Relaxed structures: R3m BaTiO3(11-20) on R-3m CaCN2(11-20)

4 cells of BaTiO3(11-20) on 3 of CaCN2(11-20), with [1-100] along [4-40-1]; the film is strained by +3.9% and +0.1% in the plane and −0.1% along its normal. The learned potential PET-MAD placed the film on the substrate, for up to three pairs of terminations. DFT then relaxed up to 6 Å on each side of the interface, with the rest of the substrate held and the rest of the film rigid, and the same atoms of each slab alone.

The strained slab of R3m BaTiO3(11-20) alone (28 Ba, 84 O and 28 Ti atoms), relaxed in r2SCAN+rVV10:
140
Lattice="-7.8787 5.8386 0 -8.258 -5.8386 0 0 0 33.6" pbc="T T F"
O -14.049 0.736 7.207
O -10.015 0.736 7.207
O -5.981 0.736 7.207
O -1.947 0.736 7.207
Ba -8.11 -3.679 8.256
Ba -11.954 2.16 8.256
Ba -7.92 2.16 8.256
Ba -3.886 2.16 8.256
O -12.096 -0.897 8.364
O -8.062 -0.897 8.364
O -4.028 -0.897 8.364
Ti -13.997 -0.499 8.42
Ti -9.963 -0.499 8.42
Ti -5.929 -0.499 8.42
Ti -1.895 -0.499 8.42
O -7.873 4.941 8.364
O -10.122 -2.403 9.666
O -6.088 -2.403 9.666
O -9.932 3.435 9.666
O -5.898 3.435 9.666
O -14.04 0.607 9.852
O -10.006 0.607 9.852
O -5.971 0.607 9.852
O -1.937 0.607 9.852
O -8.174 -3.739 11.125
Ti -10.031 -3.556 11.123
Ti -5.997 -3.556 11.123
O -12.018 2.1 11.125
O -7.984 2.1 11.125
O -3.95 2.1 11.125
Ti -9.841 2.283 11.123
Ti -5.807 2.283 11.123
Ba -12.016 -0.746 11.186
Ba -7.981 -0.746 11.186
Ba -3.947 -0.746 11.186
Ba -7.792 5.093 11.186
O -10.107 -2.296 12.501
O -6.073 -2.296 12.501
O -9.917 3.543 12.501
O -5.883 3.543 12.501
O -14.05 0.612 12.617
O -10.015 0.612 12.617
O -5.981 0.612 12.617
O -1.947 0.612 12.617
Ba -8.076 -3.641 13.979
O -12.109 -0.822 13.979
O -8.075 -0.822 13.979
O -4.04 -0.822 13.979
Ti -13.978 -0.636 13.979
Ti -9.944 -0.636 13.979
Ti -5.909 -0.636 13.979
Ti -1.875 -0.636 13.979
Ba -11.921 2.197 13.979
Ba -7.886 2.197 13.979
Ba -3.852 2.197 13.979
O -7.885 5.016 13.979
O -10.109 -2.308 15.418
O -6.074 -2.308 15.418
O -14.048 0.611 15.362
O -10.014 0.611 15.362
O -5.98 0.611 15.362
O -1.946 0.611 15.362
O -9.919 3.531 15.418
O -5.885 3.531 15.418
O -8.169 -3.742 16.801
Ti -10.039 -3.556 16.802
Ti -6.004 -3.556 16.802
Ba -12.015 -0.722 16.802
Ba -7.981 -0.722 16.802
Ba -3.947 -0.722 16.802
O -12.014 2.097 16.801
O -7.98 2.097 16.801
O -3.946 2.097 16.801
Ti -9.849 2.283 16.802
Ti -5.815 2.283 16.802
Ba -7.792 5.117 16.802
O -10.109 -2.308 18.185
O -6.075 -2.308 18.185
O -14.048 0.611 18.241
O -10.014 0.611 18.241
O -5.98 0.611 18.241
O -1.945 0.611 18.241
O -9.919 3.53 18.185
O -5.885 3.53 18.185
Ba -8.076 -3.641 19.624
O -12.109 -0.822 19.624
O -8.075 -0.822 19.624
O -4.04 -0.822 19.624
Ti -13.978 -0.636 19.624
Ti -9.944 -0.636 19.624
Ti -5.909 -0.636 19.624
Ti -1.875 -0.636 19.624
Ba -11.921 2.197 19.624
Ba -7.886 2.197 19.624
Ba -3.852 2.197 19.624
O -7.885 5.016 19.624
O -14.048 0.611 21.008
O -10.014 0.611 21.008
O -5.98 0.611 21.008
O -1.946 0.611 21.008
O -10.109 -2.308 21.064
O -6.074 -2.308 21.064
O -9.919 3.531 21.064
O -5.885 3.531 21.064
Ba -12.011 -0.735 22.413
Ba -7.976 -0.735 22.413
Ba -3.942 -0.735 22.413
Ba -7.787 5.104 22.413
O -8.175 -3.725 22.469
Ti -10.029 -3.548 22.474
Ti -5.995 -3.548 22.474
O -12.02 2.113 22.469
O -7.986 2.113 22.469
O -3.951 2.113 22.469
Ti -9.84 2.291 22.474
Ti -5.806 2.291 22.474
O -14.039 0.625 23.76
O -10.005 0.625 23.76
O -5.971 0.625 23.76
O -1.936 0.625 23.76
O -10.123 -2.385 23.918
O -6.089 -2.385 23.918
O -9.934 3.454 23.918
O -5.9 3.454 23.918
Ti -13.993 -0.482 25.191
Ti -9.959 -0.482 25.191
Ti -5.925 -0.482 25.191
Ti -1.89 -0.482 25.191
O -12.097 -0.896 25.259
O -8.063 -0.896 25.259
O -4.029 -0.896 25.259
O -7.873 4.943 25.259
Ba -8.114 -3.652 25.353
Ba -11.959 2.186 25.353
Ba -7.924 2.186 25.353
Ba -3.89 2.186 25.353
O -14.043 0.749 26.406
O -10.009 0.749 26.406
O -5.974 0.749 26.406
O -1.94 0.749 26.406
